Relaxed point defects in Al3Te4Ga (P3m1)

Each is one defect in a periodic cell, named by the atoms that it adds and removes. Nearby atoms may have rearranged, and its site needn't be the most stable one. Unless it was free, the lattice is the bulk crystal's, which may come from another functional.

One Ga vacancy (Al21Ga6Te28, charge +1), relaxed in r2SCAN+rVV10:
55
Lattice="8.1503 7.0584 0 -2.0376 10.5875 0 0 0 17.2873" pbc="T T T"
Te 4.096 4.718 1.648
Te 6.152 8.251 1.641
Te 0.026 11.797 1.618
Te 0.029 4.717 1.656
Te 2.065 8.254 1.653
Te 4.095 11.781 1.665
Te 6.15 15.316 1.661
Al 0.029 2.361 2.917
Al 2.058 5.897 2.917
Al 6.124 5.9 2.913
Al 4.106 9.42 2.914
Al 0.025 9.459 2.908
Al 2.035 12.957 2.921
Al 6.133 12.956 2.914
Al 0.016 2.373 5.484
Al 2.049 5.911 5.49
Al 6.13 5.904 5.485
Al 0.01 9.448 5.474
Al 4.084 9.433 5.487
Al 2.038 12.969 5.489
Al 6.125 12.974 5.488
Te 0.019 4.726 6.749
Te 4.092 11.792 6.747
Te 4.099 4.731 6.758
Te 2.047 8.264 6.752
Te 6.136 8.258 6.753
Te 0.019 11.786 6.765
Te 6.145 15.323 6.757
Te 6.148 5.889 10.533
Te 4.022 9.436 10.518
Te 6.121 13.075 10.511
Te 1.992 6.009 10.625
Te 1.875 12.941 10.716
Te 0.101 2.363 10.764
Te -0.019 9.749 11.192
Al 4.084 4.767 11.742
Al 6.075 8.256 11.738
Al 4.093 11.822 11.687
Al -0.054 4.781 11.789
Al 2.071 8.304 11.974
Al 6.08 15.32 11.957
Al -0.006 12.079 12.688
Ga 4.033 4.624 14.221
Ga 6.035 8.08 14.212
Ga 4.135 11.659 14.158
Ga -0.053 4.648 14.281
Ga 6.145 15.22 14.434
Ga 2.021 8.18 14.467
Te 0.227 2.039 14.938
Te 1.725 12.564 14.855
Te 2.013 5.72 15.569
Te 6.026 5.749 15.573
Te 4.137 9.364 15.563
Te 6.039 12.801 15.596
Te -0.02 9.31 15.704

One Ga vacancy (Al21Ga6Te28, charge -1), loosely relaxed in r2SCAN+rVV10:
55
Lattice="8.1503 7.0584 0 -2.0376 10.5875 0 0 0 17.2873" pbc="T T T"
Te 0.019 4.696 1.727
Te 4.096 4.698 1.721
Te 2.052 8.245 1.724
Te 6.139 8.241 1.72
Te 0.016 11.77 1.684
Te 4.086 11.777 1.734
Te 6.144 15.305 1.724
Al 0.024 2.343 2.999
Al 2.049 5.886 2.989
Al 6.124 5.885 2.991
Al 0.014 9.44 2.997
Al 4.088 9.416 2.994
Al 2.025 12.937 3.001
Al 6.127 12.949 2.995
Al 0.031 2.341 5.564
Al 2.046 5.886 5.555
Al 6.127 5.887 5.557
Al 0.014 9.444 5.562
Al 4.086 9.417 5.559
Al 2.026 12.936 5.565
Al 6.122 12.946 5.558
Te 0.018 4.7 6.83
Te 4.095 4.706 6.832
Te 2.051 8.241 6.832
Te 6.138 8.242 6.835
Te 4.086 11.773 6.832
Te 6.144 15.302 6.832
Te 0.022 11.769 6.891
Te 6.093 12.944 10.339
Te 2.004 5.892 10.412
Te 6.094 5.869 10.411
Te 4.066 9.437 10.391
Te 0.15 2.254 10.878
Te -0.019 9.644 10.922
Te 1.835 12.816 10.898
Al -0.046 4.747 11.689
Al 4.063 4.735 11.693
Al 2.071 8.221 11.702
Al 6.06 8.226 11.689
Al 4.118 11.776 11.689
Al 6.084 15.241 11.695
Al -0.001 11.724 13.167
Ga -0.034 4.78 14.169
Ga 4.048 4.771 14.164
Ga 2.106 8.202 14.178
Ga 6.043 8.199 14.162
Ga 4.15 11.749 14.16
Ga 6.053 15.226 14.173
Te 1.858 12.824 15.048
Te 0.143 2.257 15.062
Te -0.022 9.592 15.075
Te 2.001 5.888 15.511
Te 6.077 5.868 15.494
Te 4.082 9.43 15.507
Te 6.093 12.94 15.549

One Ga vacancy (Al21Ga6Te28, charge -3), relaxed in r2SCAN+rVV10:
55
Lattice="8.1503 7.0584 0 -2.0376 10.5875 0 0 0 17.2873" pbc="T T T"
Te 0.028 4.682 1.712
Te 4.103 4.683 1.707
Te 2.069 8.219 1.709
Te 6.149 8.208 1.725
Te 0.033 11.745 1.72
Te 4.103 11.739 1.721
Te 6.148 15.273 1.709
Al 0.025 2.333 3.004
Al 2.057 5.864 2.99
Al 6.131 5.852 2.999
Al 0.024 9.391 2.997
Al 4.1 9.386 3.003
Al 2.057 12.925 3.003
Al 6.132 12.921 2.993
Al 0.021 2.345 5.574
Al 2.061 5.879 5.555
Al 6.127 5.869 5.559
Al 0.02 9.405 5.57
Al 4.102 9.401 5.565
Al 2.058 12.934 5.574
Al 6.132 12.929 5.555
Te 0.031 4.704 6.842
Te 2.073 8.227 6.847
Te 6.144 8.219 6.85
Te 4.109 11.754 6.848
Te 6.139 15.28 6.843
Te 4.102 4.7 6.853
Te 0.03 11.756 6.852
Te 0 2.333 10.389
Te -0.034 9.494 10.424
Te 2.03 5.862 10.511
Te 6.091 5.923 10.507
Te 4 9.416 10.511
Te 1.941 12.901 10.46
Te 6.095 12.947 10.512
Al 6.194 15.365 11.649
Al -0.011 4.58 11.651
Al 4.09 4.587 11.66
Al 1.879 8.279 11.652
Al 6.175 8.335 11.652
Al 3.965 11.834 11.655
Al -0.029 11.861 13.683
Ga -0.014 4.635 14.147
Ga 4.101 4.648 14.146
Ga 1.931 8.273 14.139
Ga 6.147 8.323 14.146
Ga 4.009 11.83 14.149
Ga 6.157 15.356 14.144
Te 2.022 5.879 15.37
Te 6.098 5.937 15.384
Te 4.009 9.432 15.375
Te 6.097 12.968 15.389
Te -0.039 2.369 15.515
Te -0.031 9.486 15.451
Te 1.999 12.952 15.479

One Ga vacancy (Al21Ga6Te28, charge -2, atomic moments summing to 0.4 μB), relaxed in r2SCAN+rVV10:
55
Lattice="8.1503 7.0584 0 -2.0376 10.5875 0 0 0 17.2873" pbc="T T T"
Te 0.029 4.706 1.726
Te 4.105 4.706 1.722
Te 2.061 8.239 1.723
Te 6.143 8.234 1.724
Te 0.029 11.769 1.737
Te 4.102 11.768 1.723
Te 6.143 15.3 1.726
Al 0.016 2.358 3.014
Al 2.059 5.887 3.004
Al 6.132 5.882 3.01
Al 0.019 9.417 3.017
Al 4.094 9.414 3.001
Al 2.061 12.947 3.013
Al 6.132 12.946 3.004
Al 0.024 2.352 5.581
Al 2.057 5.887 5.571
Al 6.136 5.881 5.575
Al 0.018 9.42 5.586
Al 4.095 9.413 5.568
Al 2.057 12.936 5.58
Al 6.128 12.944 5.57
Te 0.025 4.708 6.846
Te 6.139 8.236 6.85
Te 4.104 4.703 6.851
Te 2.068 8.237 6.855
Te 0.03 11.767 6.869
Te 4.106 11.762 6.855
Te 6.144 15.29 6.86
Te 6.091 5.901 10.431
Te 3.998 9.422 10.446
Te 6.082 12.941 10.414
Te 0.049 2.288 10.508
Te 2.02 5.861 10.461
Te -0.038 9.585 10.629
Te 1.84 12.85 10.675
Al -0.039 4.614 11.603
Al 4.092 4.638 11.638
Al 1.926 8.248 11.639
Al 6.128 8.298 11.602
Al 4.002 11.819 11.624
Al 6.15 15.313 11.621
Al 0.01 11.769 13.879
Ga -0.017 4.71 14.088
Ga 4.082 4.742 14.115
Ga 2.036 8.206 14.116
Ga 6.088 8.243 14.083
Ga 4.096 11.763 14.103
Ga 6.087 15.277 14.108
Te 0.013 2.328 15.328
Te -0.02 9.457 15.326
Te 1.993 12.926 15.326
Te 2.005 5.869 15.429
Te 6.097 5.906 15.426
Te 4.054 9.413 15.415
Te 6.101 12.937 15.437

One Al vacancy (Al20Ga7Te28, charge +1), relaxed in r2SCAN+rVV10:
55
Lattice="8.1503 7.0584 0 -2.0376 10.5875 0 0 0 17.2873" pbc="T T T"
Te 4.037 4.653 1.601
Te 2.043 8.078 1.651
Te 4.126 11.71 1.692
Te 6.168 15.141 1.655
Te 6.279 8.179 1.801
Te -0.098 11.724 1.853
Te 0.014 4.363 2.276
Al 6.106 5.745 2.84
Al 4.096 9.299 2.798
Al 0.031 9.304 2.876
Al 2.046 12.899 2.852
Al 2.101 5.809 3.078
Al 6.098 12.893 3.089
Al -0.015 2.031 3.72
Al 6.124 5.957 5.381
Al 0.012 9.486 5.45
Al 4.037 9.543 5.361
Al 2.076 13.13 5.422
Al 1.992 5.964 5.636
Al 6.165 13.047 5.664
Te 6.429 8.569 5.961
Te -0.28 12.08 6.017
Te 2.097 8.403 6.729
Te 4.014 11.841 6.703
Te 4.146 4.849 6.786
Te 6.111 15.483 6.765
Te 0.016 4.824 6.856
Te -0.012 2.332 10.573
Te 2.027 5.877 10.566
Te 6.099 5.884 10.584
Te -0.013 9.412 10.571
Te 4.079 9.401 10.559
Te 2.014 12.927 10.565
Te 6.091 12.936 10.552
Al -0.011 4.696 11.803
Al 4.068 4.69 11.822
Al 2.042 8.232 11.814
Al 6.111 8.23 11.845
Al -0.004 11.752 11.842
Al 4.069 11.753 11.814
Al 6.11 15.278 11.821
Ga -0.008 4.685 14.291
Ga 4.064 4.695 14.303
Ga 2.028 8.226 14.293
Ga 6.115 8.235 14.329
Ga -0.026 11.755 14.327
Ga 4.06 11.751 14.299
Ga 6.102 15.28 14.304
Te -0.021 2.365 15.602
Te 2.007 5.876 15.564
Te 6.089 5.868 15.571
Te -0.02 9.39 15.576
Te 4.044 9.405 15.575
Te 2.014 12.931 15.571
Te 6.091 12.923 15.565

One Al vacancy (Al20Ga7Te28, charge -1), relaxed in r2SCAN+rVV10:
55
Lattice="8.1503 7.0584 0 -2.0376 10.5875 0 0 0 17.2873" pbc="T T T"
Te 2.03 8.251 1.625
Te 4.08 4.713 1.699
Te 4.048 11.762 1.687
Te 6.145 15.304 1.685
Te -0.001 4.508 2.19
Te 6.271 8.361 2.153
Te -0.197 11.88 2.254
Al 6.118 5.837 2.989
Al 2.075 5.958 3
Al 0.028 9.343 3.044
Al 3.99 9.424 2.998
Al 2.089 12.976 3.05
Al 6.039 12.985 3.009
Al -0.053 2.391 4.228
Al 6.153 5.821 5.536
Al 4.018 9.423 5.548
Al 2.11 5.95 5.556
Al 0.06 9.363 5.606
Al 2.117 12.955 5.602
Al 6.076 12.966 5.563
Te 0.048 4.489 6.348
Te 6.339 8.366 6.32
Te -0.111 11.855 6.469
Te 4.124 4.735 6.879
Te 4.107 11.732 6.91
Te 6.152 15.282 6.894
Te 2.088 8.227 6.953
Te -0.021 2.345 10.389
Te 6.099 5.889 10.447
Te -0.017 9.416 10.449
Te 4.071 9.402 10.449
Te 2.02 12.933 10.435
Te 6.102 12.931 10.444
Te 2.011 5.867 10.46
Al -0.016 4.669 11.706
Al 4.073 4.695 11.709
Al 2.032 8.23 11.708
Al 6.127 8.241 11.713
Al -0.024 11.776 11.697
Al 4.067 11.759 11.707
Al 6.106 15.286 11.709
Ga -0.009 4.679 14.186
Ga 4.064 4.702 14.192
Ga 2.031 8.229 14.188
Ga 6.131 8.24 14.194
Ga -0.027 11.774 14.179
Ga 4.068 11.761 14.19
Ga 6.107 15.292 14.192
Te -0.015 2.355 15.507
Te 2.006 5.875 15.465
Te 6.091 5.885 15.466
Te -0.016 9.424 15.459
Te 4.066 9.403 15.459
Te 2.006 12.933 15.46
Te 6.102 12.935 15.462

One Al vacancy (Al20Ga7Te28, charge -3), relaxed in r2SCAN+rVV10:
55
Lattice="8.1503 7.0584 0 -2.0376 10.5875 0 0 0 17.2873" pbc="T T T"
Te 0.019 4.704 1.746
Te 4.094 4.701 1.743
Te 2.053 8.233 1.747
Te 6.133 15.296 1.746
Te 6.134 8.232 1.75
Te 0.016 11.765 1.758
Te 4.095 11.762 1.757
Al 0.005 2.356 3.032
Al 2.048 5.881 3.029
Al 6.118 5.878 3.03
Al 0.009 9.41 3.032
Al 4.085 9.406 3.03
Al 2.046 12.942 3.032
Al 6.124 12.944 3.029
Al 0.01 2.351 5.601
Al 2.051 5.882 5.595
Al 6.12 5.878 5.596
Al 0.007 9.413 5.601
Al 4.089 9.412 5.594
Al 2.048 12.942 5.6
Al 6.117 12.939 5.596
Te 0.018 4.706 6.878
Te 4.096 4.703 6.889
Te 2.059 8.236 6.878
Te 6.131 8.232 6.881
Te 0.023 11.766 6.884
Te 4.091 11.762 6.886
Te 6.131 15.289 6.884
Te 0.005 2.323 10.482
Te 6.109 5.902 10.541
Te 4.026 9.404 10.549
Te -0.019 9.464 10.502
Te 1.982 12.902 10.528
Te 6.107 12.937 10.536
Te 2.047 5.851 10.565
Al -0.012 4.595 11.717
Al 4.115 4.598 11.731
Al 1.924 8.256 11.722
Al 6.168 8.3 11.723
Al 4.005 11.815 11.724
Al 6.192 15.33 11.717
Ga -0.006 11.789 13.552
Ga -0.01 4.648 14.211
Ga 4.11 4.649 14.215
Ga 1.965 8.236 14.208
Ga 6.141 8.281 14.213
Ga 4.046 11.807 14.219
Ga 6.16 15.313 14.212
Te -0.018 2.352 15.51
Te 2.034 5.857 15.457
Te 6.11 5.905 15.467
Te -0.016 9.437 15.484
Te 4.028 9.411 15.45
Te 2.014 12.932 15.492
Te 6.115 12.948 15.481

One Al vacancy (Al20Ga7Te28, charge -2, atomic moments summing to 0.6 μB), loosely relaxed in r2SCAN+rVV10:
55
Lattice="8.1503 7.0584 0 -2.0376 10.5875 0 0 0 17.2873" pbc="T T T"
Te 4.098 4.702 1.75
Te 0.019 11.767 1.736
Te 0.022 4.698 1.755
Te 2.055 8.236 1.753
Te 6.142 8.238 1.755
Te 4.091 11.769 1.763
Te 6.144 15.3 1.755
Al 0.02 2.349 3.039
Al 2.05 5.881 3.03
Al 6.126 5.882 3.03
Al 0.016 9.425 3.036
Al 4.088 9.41 3.031
Al 2.037 12.94 3.034
Al 6.128 12.944 3.031
Al 0.024 2.345 5.606
Al 2.051 5.881 5.597
Al 6.127 5.882 5.597
Al 0.014 9.43 5.604
Al 4.087 9.412 5.597
Al 2.037 12.936 5.6
Al 6.121 12.942 5.597
Te 0.019 4.702 6.875
Te 4.1 4.701 6.881
Te 2.056 8.236 6.877
Te 6.136 8.236 6.879
Te 0.027 11.768 6.914
Te 4.089 11.766 6.878
Te 6.141 15.295 6.878
Te 6.084 12.935 10.441
Te 2.026 5.853 10.505
Te 6.096 5.888 10.493
Te 4.025 9.419 10.485
Te 0.057 2.293 10.679
Te -0.033 9.539 10.743
Te 1.88 12.84 10.807
Al -0.045 4.668 11.705
Al 4.095 4.669 11.738
Al 1.982 8.222 11.718
Al 6.101 8.272 11.709
Al 4.065 11.787 11.731
Al 6.127 15.271 11.715
Ga 0.04 11.768 13.491
Ga -0.023 4.742 14.193
Ga 4.092 4.73 14.216
Ga 2.055 8.2 14.198
Ga 6.076 8.24 14.191
Ga 4.126 11.768 14.213
Ga 6.092 15.254 14.203
Te 0.048 2.323 15.289
Te -0.013 9.485 15.287
Te 1.981 12.899 15.319
Te 2.021 5.869 15.515
Te 6.106 5.898 15.509
Te 4.052 9.415 15.509
Te 6.112 12.944 15.553

One Te vacancy (Al21Ga7Te27, charge +2), relaxed in r2SCAN+rVV10:
55
Lattice="8.1503 7.0584 0 -2.0376 10.5875 0 0 0 17.2873" pbc="T T T"
Te 0.02 4.697 1.762
Te 4.09 4.706 1.778
Te 2.058 8.233 1.778
Te 6.143 8.241 1.763
Te 0.006 11.768 1.761
Te 4.093 11.763 1.779
Te 6.131 15.298 1.784
Al 0.01 2.356 3.048
Al 2.038 5.88 3.042
Al 6.119 5.895 3.041
Al 0.014 9.422 3.042
Al 4.092 9.406 3.04
Al 2.036 12.935 3.038
Al 6.129 12.936 3.039
Al 0.01 2.356 5.612
Al 2.043 5.881 5.608
Al 6.125 5.885 5.606
Al 0.007 9.416 5.608
Al 4.086 9.415 5.606
Al 2.045 12.939 5.604
Al 6.118 12.939 5.605
Te 0.013 4.706 6.882
Te 4.095 4.704 6.869
Te 2.056 8.237 6.871
Te 6.131 8.238 6.88
Te 0.019 11.767 6.883
Te 4.089 11.765 6.877
Te 6.132 15.289 6.874
Te 2.052 5.897 10.425
Te 6.096 5.858 10.406
Te -0.027 9.372 10.432
Te 4.027 9.423 10.429
Te 2.043 12.943 10.417
Te 6.068 12.952 10.415
Te -0.015 2.351 10.562
Al -0.009 4.773 11.622
Al 6.048 8.198 11.618
Al 0.049 11.722 11.631
Al 4.074 4.696 11.693
Al 2.022 8.229 11.719
Al 4.071 11.763 11.702
Al 6.087 15.287 11.705
Ga -0.005 5.213 14.073
Ga 5.66 7.961 14.066
Ga 0.451 11.516 14.083
Ga 4.038 4.703 14.186
Ga 2 8.225 14.235
Ga 4.11 11.746 14.196
Ga 6.094 15.333 14.201
Te 2.017 5.852 15.583
Te 6.081 5.872 15.559
Te -0.048 9.426 15.584
Te 4.056 9.401 15.559
Te 6.109 12.93 15.559
Te 2.046 12.968 15.55

One Te vacancy (Al21Ga7Te27, charge -2), loosely relaxed in r2SCAN+rVV10:
55
Lattice="8.1503 7.0584 0 -2.0376 10.5875 0 0 0 17.2873" pbc="T T T"
Te 0.022 4.685 1.704
Te 4.108 4.704 1.674
Te 2.067 8.218 1.678
Te 6.157 8.241 1.691
Te 0.009 11.761 1.712
Te 4.088 11.751 1.684
Te 6.145 15.286 1.694
Al 0.013 2.348 3.003
Al 2.062 5.871 2.957
Al 6.133 5.881 2.953
Al 0.027 9.395 2.965
Al 4.092 9.4 2.954
Al 2.053 12.944 2.958
Al 6.117 12.929 2.96
Al 2.063 5.873 5.523
Al 6.132 5.881 5.521
Al 0.023 9.397 5.529
Al 4.101 9.401 5.522
Al 2.065 12.936 5.525
Al 6.129 12.93 5.524
Al 0.016 2.34 5.563
Te 0.031 4.707 6.813
Te 4.111 4.701 6.812
Te 2.075 8.224 6.812
Te 6.131 8.22 6.83
Te 0.044 11.749 6.812
Te 4.106 11.75 6.813
Te 6.138 15.283 6.806
Te 0.043 2.401 10.335
Te 2.01 5.872 10.53
Te -0.004 9.401 10.474
Te 6.039 12.948 10.535
Te 2.062 12.987 10.469
Te 6.118 6 10.658
Te 4.138 9.393 10.699
Al -0.053 4.668 11.809
Al 4.075 4.728 11.812
Al 2.009 8.211 11.803
Al 0.006 11.796 11.751
Al 6.129 15.302 11.808
Al 4.012 11.801 11.859
Al 6.338 8.368 11.987
Ga -0.452 11.723 14.231
Ga -0.405 4.277 14.29
Ga 4.05 4.765 14.3
Ga 1.962 8.104 14.274
Ga 7.248 8.804 14.299
Ga 3.824 11.712 14.341
Ga 6.053 15.295 14.291
Te 1.791 5.682 15.44
Te 6.144 6.087 15.444
Te 4.096 9.292 15.361
Te -0.024 9.377 15.504
Te 5.936 12.917 15.506
Te 1.743 12.965 15.491

One Te vacancy (Al21Ga7Te27, charge +1, atomic moments summing to 0.4 μB), relaxed in r2SCAN+rVV10:
55
Lattice="8.1503 7.0584 0 -2.0376 10.5875 0 0 0 17.2873" pbc="T T T"
Te 0.023 4.694 1.772
Te 4.098 4.703 1.77
Te 2.062 8.23 1.768
Te 6.147 8.239 1.763
Te 0.012 11.768 1.762
Te 4.092 11.759 1.766
Te 6.137 15.288 1.778
Al 0.014 2.351 3.05
Al 2.049 5.879 3.037
Al 6.126 5.889 3.033
Al 0.018 9.415 3.033
Al 4.094 9.406 3.032
Al 2.045 12.936 3.033
Al 6.124 12.931 3.036
Al 0.014 2.349 5.609
Al 2.053 5.879 5.599
Al 6.129 5.883 5.595
Al 0.016 9.409 5.595
Al 4.091 9.413 5.597
Al 2.053 12.937 5.596
Al 6.122 12.935 5.598
Te 0.02 4.706 6.87
Te 4.103 4.702 6.865
Te 2.064 8.233 6.865
Te 6.132 8.232 6.874
Te 0.028 11.759 6.871
Te 4.095 11.762 6.875
Te 6.137 15.288 6.863
Te -0.015 2.342 10.41
Te 2.034 5.891 10.439
Te 6.059 12.933 10.441
Te 6.108 5.866 10.453
Te -0.03 9.389 10.45
Te 4.027 9.41 10.487
Te 2.023 12.95 10.466
Al -0.015 4.693 11.616
Al 4.069 4.718 11.721
Al 1.998 8.219 11.745
Al 6.114 8.236 11.654
Al -0.019 11.756 11.661
Al 4.052 11.761 11.743
Al 6.104 15.269 11.728
Ga -0.013 4.96 14.082
Ga 6.007 8.176 14.132
Ga 0.132 11.688 14.146
Ga 4.063 4.747 14.204
Ga 1.967 8.215 14.241
Ga 4.058 11.757 14.228
Ga 6.101 15.3 14.218
Te 1.975 5.822 15.538
Te 6.11 5.914 15.513
Te -0.061 9.436 15.548
Te 4.076 9.372 15.492
Te 6.127 12.898 15.521
Te 1.992 12.989 15.511

One Te vacancy (Al21Ga7Te27, charge -1, atomic moments summing to 0.5 μB), relaxed in r2SCAN+rVV10:
55
Lattice="8.1503 7.0584 0 -2.0376 10.5875 0 0 0 17.2873" pbc="T T T"
Te 0.021 4.685 1.72
Te 4.106 4.707 1.694
Te 2.068 8.224 1.694
Te 6.157 8.24 1.712
Te 0.01 11.763 1.718
Te 4.091 11.753 1.698
Te 6.139 15.286 1.701
Al 0.017 2.348 3.014
Al 2.059 5.876 2.971
Al 6.134 5.88 2.972
Al 0.021 9.398 2.972
Al 4.092 9.403 2.973
Al 2.052 12.942 2.97
Al 6.118 12.933 2.974
Al 2.063 5.88 5.537
Al 6.134 5.875 5.538
Al 0.021 9.399 5.538
Al 4.09 9.409 5.54
Al 2.063 12.935 5.537
Al 6.124 12.936 5.54
Al 0.02 2.342 5.573
Te 0.03 4.712 6.819
Te 4.106 4.699 6.822
Te 2.067 8.228 6.828
Te 6.127 8.223 6.83
Te 0.044 11.749 6.823
Te 4.104 11.757 6.832
Te 6.142 15.286 6.825
Te 0.004 2.375 10.278
Te 1.994 5.872 10.531
Te -0.012 9.427 10.531
Te 6.04 12.938 10.527
Te 6.123 5.945 10.599
Te 4.101 9.392 10.629
Te 2.003 12.967 10.556
Al -0.059 4.621 11.738
Al 4.072 4.747 11.808
Al 2.015 8.214 11.798
Al -0.101 11.822 11.775
Al 4.018 11.773 11.835
Al 6.124 15.281 11.804
Al 6.28 8.332 11.857
Ga -0.274 4.295 14.235
Ga 4.085 4.796 14.285
Ga 2.016 8.125 14.268
Ga 6.906 8.706 14.278
Ga 3.904 11.718 14.312
Ga -0.515 11.85 14.288
Ga 6.124 15.272 14.282
Te 6.207 6.079 15.44
Te 4.201 9.295 15.381
Te 1.828 5.693 15.453
Te 0.007 9.427 15.487
Te 6.021 12.871 15.497
Te 1.808 12.982 15.454

One interstitial Ga atom (Al21Ga8Te28, charge +3), relaxed in r2SCAN+rVV10:
57
Lattice="8.1503 7.0584 0 -2.0376 10.5875 0 0 0 17.2873" pbc="T T T"
Te 0.03 4.691 1.793
Te 4.088 4.743 1.8
Te 2.009 8.237 1.763
Te 4.081 11.771 1.781
Te -0.031 11.741 1.927
Te 6.148 8.226 1.962
Te 6.115 15.351 1.963
Al 2.033 5.903 3.091
Al 3.985 9.436 3.068
Al 6.126 12.877 3.064
Al 2.081 12.991 3.063
Al 0.011 2.421 3.188
Al 6.051 5.867 3.2
Al 0.066 9.392 3.192
Al 0.019 2.379 5.743
Al 2.039 5.899 5.663
Al 4.069 9.395 5.653
Al 2.017 12.936 5.651
Al 6.138 12.962 5.652
Al 6.106 5.882 5.756
Al 0.041 9.405 5.75
Te 4.062 4.683 6.934
Te 6.117 8.259 6.938
Te 4.093 11.773 6.86
Te 6.135 15.283 6.946
Te 0.012 4.742 6.95
Te 2.084 8.221 6.975
Te 0.026 11.771 6.964
Te -0.022 2.364 10.378
Te 6.083 5.876 10.37
Te -0.006 9.396 10.392
Te 4.024 9.428 10.364
Te 6.097 12.9 10.38
Te 2.047 12.968 10.397
Te 2.014 5.871 10.485
Al 6.074 8.244 11.566
Al 0.003 11.769 11.564
Al 6.094 15.266 11.567
Al -0.032 4.677 11.668
Al 4.096 4.71 11.672
Al 2.033 8.253 11.666
Al 4.068 11.752 11.658
Ga 6.051 8.259 14.043
Ga 0.058 11.785 14.039
Ga 6.103 15.23 14.042
Ga 4.082 11.743 14.147
Ga 4.009 4.648 14.178
Ga -0.018 4.793 14.173
Ga 2.149 8.2 14.169
Te -0.008 2.306 15.28
Te 6.135 5.906 15.304
Te -0.031 9.422 15.269
Te 2.02 12.901 15.439
Te 6.072 12.967 15.446
Te 2.022 5.877 15.474
Te 4.11 9.41 15.478
Ga 8.148 7.057 17.197

One interstitial Ga atom (Al21Ga8Te28, charge -1), loosely relaxed in r2SCAN+rVV10:
57
Lattice="8.1503 7.0584 0 -2.0376 10.5875 0 0 0 17.2873" pbc="T T T"
Te 0.063 4.684 1.707
Te 4.141 4.695 1.716
Te 2.098 8.215 1.707
Te 6.178 8.214 1.723
Te 4.142 11.731 1.729
Te 0.058 11.751 1.715
Te 6.167 15.273 1.717
Al 0.053 2.338 2.991
Al 2.087 5.866 2.979
Al 6.165 5.866 2.997
Al 0.052 9.394 2.978
Al 4.126 9.38 2.994
Al 2.091 12.924 2.981
Al 6.171 12.919 2.985
Al 2.09 5.864 5.542
Al 0.049 9.39 5.54
Al 2.088 12.922 5.543
Al 6.161 12.923 5.547
Al 0.058 2.33 5.553
Al 6.165 5.86 5.558
Al 4.122 9.393 5.555
Te 0.059 4.689 6.817
Te 4.132 4.684 6.826
Te 2.092 8.212 6.824
Te 6.173 8.217 6.828
Te 0.068 11.736 6.823
Te 4.132 11.749 6.826
Te 6.178 15.273 6.828
Te 0.083 2.426 10.323
Te 6.115 5.852 10.325
Te 4.048 9.504 10.352
Te 2.033 5.927 10.477
Te 1.974 12.939 10.521
Te 6.094 12.992 10.463
Te 0.091 9.414 10.56
Al 6.151 8.274 11.49
Al -0.01 4.725 11.678
Al 4.093 4.76 11.704
Al 4.059 11.811 11.702
Al 6.131 15.402 11.701
Al 2.249 8.197 11.839
Al -0.142 11.721 11.842
Ga 4.636 7.56 13.439
Ga 7.616 7.628 13.49
Ga 0.017 4.699 14.16
Ga 4.064 4.701 14.176
Ga 4.124 11.733 14.189
Ga 6.131 15.252 14.163
Ga 1.941 8.327 14.299
Ga 0.165 11.915 14.31
Te 6.129 6.009 15.334
Te 4.096 9.386 15.444
Te 0.041 2.397 15.459
Te 2.01 5.885 15.465
Te -0.112 9.484 15.517
Te 6.141 12.918 15.474
Te 2.215 12.989 15.592

One interstitial Ga atom (Al21Ga8Te28, charge -3), loosely relaxed in r2SCAN+rVV10:
57
Lattice="8.1503 7.0584 0 -2.0376 10.5875 0 0 0 17.2873" pbc="T T T"
Te 4.105 4.643 1.716
Te 2.096 8.164 1.672
Te 0.06 11.733 1.716
Te 4.12 11.722 1.686
Te 0.065 4.666 1.808
Te 6.178 8.196 1.79
Te 6.16 15.256 1.761
Al 6.116 5.812 3.016
Al 2.115 5.871 3.042
Al 0.092 9.373 2.996
Al 4.087 9.379 3.008
Al 2.099 12.87 3.038
Al 6.112 12.887 3.004
Al 0.084 2.29 3.051
Al 3.303 9.859 5.35
Al 0.612 9.713 5.429
Al 0.015 2.265 5.606
Al 2.171 5.837 5.611
Al 6.115 5.795 5.559
Al 2.116 12.557 5.555
Al 6.129 12.887 5.555
Te 6.275 15.313 6.568
Te 6.04 8.206 6.672
Te 4.153 4.541 6.813
Te 0.06 4.674 6.777
Te 2.089 8.101 6.998
Te 4.237 11.728 6.99
Te -0.004 11.765 6.98
Ga 7.802 6.871 8.648
Te 0.056 2.373 10.337
Te 6.049 13.118 10.253
Te 3.98 9.406 10.37
Te 1.85 5.813 10.63
Te -0.013 9.397 10.575
Te 2.112 12.886 10.596
Te 5.978 6.067 10.825
Al 3.959 4.664 11.715
Al -0.005 11.82 11.701
Al 6.001 15.315 11.724
Al -0.515 4.593 11.818
Al 2.084 8.181 11.755
Al 4.456 11.634 11.768
Al 6.108 9.393 12.032
Ga 4.025 4.69 14.184
Ga -0.024 4.755 14.243
Ga 2.08 8.24 14.229
Ga 6.112 8.281 14.224
Ga -0.071 11.795 14.184
Ga 4.104 11.76 14.214
Ga 6.102 15.233 14.2
Te 6.081 5.894 15.429
Te -0.03 9.413 15.437
Te 2.041 5.906 15.534
Te 1.991 12.923 15.454
Te 0 2.394 15.562
Te 4.044 9.437 15.559
Te 6.077 12.958 15.582
